Relaxed crystal structures

K2MnBr4Cl2 (C2/m), relaxed in r2SCAN+U+rVV10:
{"group": "C2/m", "cell": {"a": 12.07, "b": 7.119, "c": 7.27, "beta": 127.26}, "sites": [["K", "4i", 0.2483, 0, 0.7691], ["Mn", "2a", 0, 0, 0], ["Br", "8j", 0.0234, 0.2446, 0.2638], ["Cl", "4i", 0.2357, 0, 0.1958]]}

LiMnSBr (Pmn21), relaxed in r2SCAN+U+rVV10:
{"group": "Pmn2_1", "cell": {"a": 4.001, "b": 7.118, "c": 6.539}, "sites": [["Mn", "2a", 0, 0.0568, 0], ["S", "2a", 0, 0.0843, 0.3671], ["Li", "2a", 0, 0.4003, 0.4793], ["Br", "2a", 0, 0.4094, 0.8678]]}

Li7CdMn6S7Br7 (P3), relaxed in r2SCAN+U+rVV10:
{"group": "P3", "cell": {"a": 10.685, "c": 6.637}, "sites": [["Cd", "1a", 0, 0, 0.0132], ["Mn", "3d", 0.2884, 0.8575, 0.0012], ["Mn", "3d", 0.7121, 0.1437, 0.0011], ["S", "3d", 0.1983, 0.2481, 0.0996], ["S", "3d", 0.4746, 0.0961, 0.0969], ["S", "1b", "1/3", "2/3", 0.0976], ["Li", "3d", 0.1921, 0.2404, 0.4576], ["Li", "3d", 0.4759, 0.0957, 0.4551], ["Li", "1b", "1/3", "2/3", 0.4555], ["Br", "1a", 0, 0, 0.59], ["Br", "3d", 0.2872, 0.8577, 0.602], ["Br", "3d", 0.7135, 0.1431, 0.6018]]}

Li7CdMn6S7Br7 (P3), relaxed in r2SCANh:
{"group": "P3", "cell": {"a": 10.694, "c": 6.662}, "sites": [["Cd", "1a", 0, 0, 0.0128], ["Mn", "3d", 0.2884, 0.8574, 0.0031], ["Mn", "3d", 0.7118, 0.1436, 0.003], ["S", "3d", 0.1988, 0.2486, 0.0987], ["S", "3d", 0.4743, 0.0961, 0.0961], ["S", "1b", "1/3", "2/3", 0.0971], ["Li", "3d", 0.1925, 0.2409, 0.4572], ["Li", "3d", 0.4757, 0.0958, 0.4551], ["Li", "1b", "1/3", "2/3", 0.4558], ["Br", "1a", 0, 0, 0.59], ["Br", "3d", 0.2872, 0.8578, 0.6043], ["Br", "3d", 0.7132, 0.143, 0.6041]]}

CuMnSBr (Pmn21), relaxed in r2SCAN+U+rVV10:
{"group": "Pmn2_1", "cell": {"a": 3.96, "b": 6.876, "c": 6.528}, "sites": [["Mn", "2a", 0, 0.0703, 0], ["S", "2a", 0, 0.0772, 0.3671], ["Cu", "2a", 0, 0.3704, 0.4978], ["Br", "2a", 0, 0.432, 0.8697]]}

Li7CdMn6Se7Br7 (P3), relaxed in r2SCAN+U+rVV10:
{"group": "P3", "cell": {"a": 11.062, "c": 6.765}, "sites": [["Cd", "1a", 0, 0, 0.0193], ["Mn", "3d", 0.2884, 0.8577, -0.0001], ["Mn", "3d", 0.7124, 0.1437, 0], ["Se", "3d", 0.1981, 0.2479, 0.1144], ["Se", "3d", 0.4749, 0.096, 0.1107], ["Se", "1b", "1/3", "2/3", 0.1108], ["Li", "3d", 0.1906, 0.2386, 0.4856], ["Li", "3d", 0.4761, 0.0956, 0.4818], ["Li", "1b", "1/3", "2/3", 0.4817], ["Br", "1a", 0, 0, 0.6023], ["Br", "3d", 0.287, 0.8577, 0.6101], ["Br", "3d", 0.7137, 0.1431, 0.6101]]}

Li7MgMn6S7Br7 (P3), relaxed in r2SCAN+U+rVV10:
{"group": "P3", "cell": {"a": 10.641, "c": 6.63}, "sites": [["Mg", "1a", 0, 0, -0.004], ["Mn", "3d", 0.2852, 0.8567, 0.0028], ["Mn", "3d", 0.7143, 0.1429, 0.0026], ["S", "3d", 0.1908, 0.2382, 0.097], ["S", "3d", 0.4757, 0.0951, 0.0969], ["S", "1b", "1/3", "2/3", 0.0976], ["Li", "3d", 0.1915, 0.2393, 0.4546], ["Li", "3d", 0.4761, 0.0953, 0.4551], ["Li", "1b", "1/3", "2/3", 0.4557], ["Br", "1a", 0, 0, 0.6016], ["Br", "3d", 0.2859, 0.8572, 0.6022], ["Br", "3d", 0.7141, 0.143, 0.602]]}

Li7MgMn6Se7Br7 (P3), relaxed in r2SCAN+U+rVV10:
{"group": "P3", "cell": {"a": 11.028, "c": 6.753}, "sites": [["Mg", "1a", 0, 0, -0.0027], ["Mn", "3d", 0.2853, 0.8567, 0.0019], ["Mn", "3d", 0.714, 0.1428, 0.0017], ["Se", "3d", 0.1909, 0.2383, 0.1104], ["Se", "3d", 0.4756, 0.0951, 0.1104], ["Se", "1b", "1/3", "2/3", 0.1111], ["Li", "3d", 0.1914, 0.2392, 0.4812], ["Li", "3d", 0.4761, 0.0953, 0.4818], ["Li", "1b", "1/3", "2/3", 0.4824], ["Br", "1a", 0, 0, 0.6108], ["Br", "3d", 0.2858, 0.8572, 0.6103], ["Br", "3d", 0.7142, 0.143, 0.6101]]}

Li7CdMn6S7Br7 (P2/m), relaxed in r2SCAN+U+rVV10:
{"group": "P2/m", "cell": {"a": 8.242, "b": 5.619, "c": 11.658, "beta": 98.13}, "sites": [["Cd", "1a", 0, 0, 0], ["Mn", "2m", 0.4257, 0, 0.1435], ["Mn", "2m", 0.8566, 0, 0.2863], ["Mn", "2m", 0.2869, 0, 0.4312], ["S", "1c", 0, 0, 0.5], ["S", "2m", 0.4289, 0, 0.6429], ["S", "2m", 0.8546, 0, 0.7804], ["S", "2m", 0.2917, 0, 0.9266], ["Br", "1b", 0, 0.5, 0], ["Br", "2n", 0.4267, 0.5, 0.1429], ["Br", "2n", 0.8569, 0.5, 0.2855], ["Br", "2n", 0.2861, 0.5, 0.4296], ["Li", "1f", 0, 0.5, 0.5], ["Li", "2n", 0.4292, 0.5, 0.6432], ["Li", "2n", 0.8569, 0.5, 0.7837], ["Li", "2n", 0.2879, 0.5, 0.9279]]}

Li7CdMn6S7Br7 (R3), relaxed in r2SCAN+U+rVV10:
{"group": "R3", "cell": {"a": 10.648, "c": 20.013}, "sites": [["Cd", "3a", 0, 0, 0.004], ["Mn", "9b", 0.2876, 0.857, -0.0006], ["Mn", "9b", 0.7127, 0.144, -0.0001], ["S", "9b", 0.1985, 0.248, 0.0344], ["S", "9b", 0.4744, 0.0952, 0.0323], ["S", "3a", 0, 0, 0.3659], ["Li", "9b", 0.1929, 0.2411, 0.1527], ["Li", "9b", 0.4757, 0.0957, 0.1509], ["Li", "3a", 0, 0, 0.4845], ["Br", "3a", 0, 0, 0.8649], ["Br", "9b", 0.2858, 0.8566, 0.8672], ["Br", "9b", 0.7164, 0.145, 0.8679]]}
